Relaxed crystal structures

CoFeTe2 (Pc), relaxed in r2SCAN:
{"group": "Pc", "cell": {"a": 7.557, "b": 4.059, "c": 6.771, "beta": 91.77}, "sites": [["Co", "2a", 0, 0.2436, 0], ["Fe", "2a", 0.1789, 0.2805, 0.3292], ["Te", "2a", 0.3458, 0.2198, 0.993], ["Te", "2a", 0.8368, 0.2519, 0.3379]]}

Cs2Co3FeTe4 (P1), relaxed in r2SCAN:
{"group": "P1", "cell": {"a": 4.229, "b": 8.296, "c": 8.622, "alpha": 75.85, "beta": 77.8, "gamma": 89.62}, "sites": [["Cs", "1a", 0, 0, 0], ["Cs", "1a", 0.0036, 0.4962, 0.0023], ["Co", "1a", 0.2237, 0.3769, 0.5005], ["Co", "1a", 0.7876, 0.1192, 0.5002], ["Co", "1a", 0.8222, 0.6289, 0.4963], ["Fe", "1a", 0.18, 0.8693, 0.4977], ["Te", "1a", 0.3618, 0.1713, 0.3044], ["Te", "1a", 0.3901, 0.6719, 0.3016], ["Te", "1a", 0.6111, 0.824, 0.6955], ["Te", "1a", 0.6542, 0.329, 0.6927]]}

Ba2FeCo3As4 (Cm), relaxed in r2SCAN:
{"group": "Cm", "cell": {"a": 13.421, "b": 4, "c": 8.004, "beta": 107.34}, "sites": [["Ba", "2a", 0, 0, 0], ["Ba", "2a", 0, 0, 0.5006], ["Fe", "2a", 0.2511, 0, 0.3761], ["Co", "2a", 0.2488, 0, 0.8745], ["Co", "2a", 0.7495, 0, 0.1217], ["Co", "2a", 0.7504, 0, 0.6287], ["As", "2a", 0.3502, 0, 0.1733], ["As", "2a", 0.3509, 0, 0.6778], ["As", "2a", 0.6489, 0, 0.3249], ["As", "2a", 0.6499, 0, 0.8249]]}

Sr2FeCo3Si4 (Cm), relaxed in r2SCAN:
{"group": "Cm", "cell": {"a": 11.404, "b": 3.957, "c": 7.891, "beta": 110.21}, "sites": [["Sr", "2a", 0, 0, 0], ["Sr", "2a", 0.0007, 0, 0.5028], ["Fe", "2a", 0.2495, 0, 0.3757], ["Co", "2a", 0.2502, 0, 0.8767], ["Co", "2a", 0.7508, 0, 0.1258], ["Co", "2a", 0.7497, 0, 0.6267], ["Si", "2a", 0.3517, 0, 0.1765], ["Si", "2a", 0.3499, 0, 0.6768], ["Si", "2a", 0.6475, 0, 0.3245], ["Si", "2a", 0.6514, 0, 0.8275]]}

FeCoAs2 (Cm), relaxed in r2SCAN:
{"group": "Cm", "cell": {"a": 7.098, "b": 3.134, "c": 6.466, "beta": 107.91}, "sites": [["Fe", "2a", 0, 0, 0], ["Co", "2a", 0.3931, 0, 0.2433], ["As", "2a", 0.1364, 0, 0.4019], ["As", "2a", 0.255, 0, 0.8369]]}

FeCoIr2 (I-4m2), relaxed in r2SCAN:
{"group": "I-4m2", "cell": {"a": 3.71, "c": 7.499}, "sites": [["Fe", "2a", 0, 0, 0], ["Co", "2c", 0, 0.5, 0.25], ["Ir", "2b", 0, 0, 0.5], ["Ir", "2d", 0, 0.5, 0.75]]}

Nb2FeCo2Sb3 (R3m), relaxed in r2SCAN:
{"group": "R3m", "cell": {"a": 4.119, "c": 31.885}, "sites": [["Nb", "3a", 0, 0, 0.388], ["Nb", "3a", 0, 0, 0.1687], ["Fe", "3a", 0, 0, 0.9156], ["Co", "3a", 0, 0, 0.7005], ["Co", "3a", 0, 0, 0.4712], ["Sb", "3a", 0, 0, -0.0019], ["Sb", "3a", 0, 0, 0.7783], ["Sb", "3a", 0, 0, 0.5539]]}

Ti2FeCo2Sb3 (Cm), relaxed in r2SCAN:
{"group": "Cm", "cell": {"a": 7.15, "b": 4.103, "c": 9.739, "beta": 90.67}, "sites": [["Ti", "2a", 0, 0, 0], ["Ti", "2a", 0.328, 0, 0.6485], ["Fe", "2a", 0.6609, 0, 0.339], ["Co", "2a", 0.6676, 0, 0.0854], ["Co", "2a", 0.996, 0, 0.7402], ["Sb", "2a", 0.3359, 0, 0.1755], ["Sb", "2a", 0.6646, 0, 0.826], ["Sb", "2a", 0.995, 0, 0.4784]]}

Ti2FeCo2Sb3 (P3m1), relaxed in r2SCAN:
{"group": "P3m1", "cell": {"a": 4.114, "c": 9.739}, "sites": [["Ti", "1a", 0, 0, 0], ["Ti", "1b", "1/3", "2/3", 0.6483], ["Fe", "1c", "2/3", "1/3", 0.3386], ["Co", "1c", "2/3", "1/3", 0.0853], ["Co", "1a", 0, 0, 0.7398], ["Sb", "1b", "1/3", "2/3", 0.1758], ["Sb", "1c", "2/3", "1/3", 0.8258], ["Sb", "1a", 0, 0, 0.4778]]}
